Relaxed surfaces of TiTaC2 (R-3m)

Miller indices refer to the conventional cell with roughly a = 3.1 Å, c = 15.2 Å. A slab's termination, or an adsorbate's site, needn't be the most stable one. Unless it was free, the lattice is the bulk crystal's, which may come from another functional.

A (10-14) slab (8 C, 4 Ta and 4 Ti atoms), relaxed in RPBE:
16
Lattice="3.1372 0 0 0 6.2609 0 0 0 21.5669" pbc="T T F"
C 0 3.13 7.418
C 0 6.254 7.424
Ta 1.569 1.549 7.574
Ti 1.569 4.702 7.571
C 1.569 1.547 9.646
C 1.569 4.72 9.64
Ta 0 3.149 9.71
Ti 0 6.246 9.721
Ti 1.569 1.587 11.846
C 0 0.025 11.921
C 0 3.113 11.927
Ta 1.569 4.684 11.857
Ta 0 0.023 13.993
Ti 0 3.131 13.996
C 1.569 1.579 14.143
C 1.569 4.703 14.149

A (10-14) slab with H added as an adsorbate (16 C, 1 H, 8 Ta and 8 Ti atoms), relaxed in RPBE with the first 16 atoms held:
33
Lattice="-6.2745 0 0 -3.1372 -6.2609 0 0 0 21.5669" pbc="T T F"
C -6.274 -3.131 6.168
C -3.137 -3.131 6.168
C -6.274 -0.007 6.174
C -3.137 -0.007 6.174
Ta -7.843 -4.712 6.324
Ta -4.706 -4.712 6.324
Ti -4.706 -1.559 6.321
Ti -1.569 -1.559 6.321
C -7.843 -4.713 8.396
C -4.706 -4.713 8.396
C -4.706 -1.541 8.39
C -1.569 -1.541 8.39
Ta -6.274 -3.112 8.46
Ta -3.137 -3.112 8.46
Ti -6.274 -0.015 8.471
Ti -3.137 -0.015 8.471
Ti -7.843 -4.669 10.578
Ti -4.706 -4.682 10.595
Ta -4.706 -1.57 10.595
Ta -1.569 -1.577 10.6
C -6.276 -6.233 10.666
C -3.136 -6.233 10.666
C -6.275 -3.152 10.67
C -3.137 -3.152 10.67
Ti -6.233 -3.113 12.723
Ti -3.178 -3.113 12.723
Ta -3.11 -0.015 12.73
Ta -0.028 -0.015 12.73
C -4.706 -4.695 12.878
C -4.706 -1.59 12.892
C -1.569 -1.559 12.914
C -7.843 -4.713 13.041
H -7.843 -4.214 14.054
